Relaxed structures from a DFT study of the gas-phase abstraction SiH3N(CH3)2 + Cl → SiH2N(CH3)2 + HCl

They can include metastable forms and fragments. Learned potentials proposed many of the starting structures.

The reactants' complex (2 C, 1 Cl, 9 H, 1 N and 1 Si atoms, doublet), relaxed in ωB97X-D3(BJ):
14
pbc="F F F"
C 1.05 -0.563 0.922
H 2.026 -0.059 0.86
H 0.673 -0.462 1.948
H 1.181 -1.635 0.685
N 0.118 0.054 -0.008
C 0.577 0.129 -1.386
H 0.669 -0.884 -1.819
H -0.133 0.716 -1.983
H 1.557 0.628 -1.425
Si -1.617 -0.014 0.328
H -1.838 0.231 1.766
H -2.061 -1.406 0.013
H -2.319 0.914 -0.578
Cl 0.117 2.35 0.675
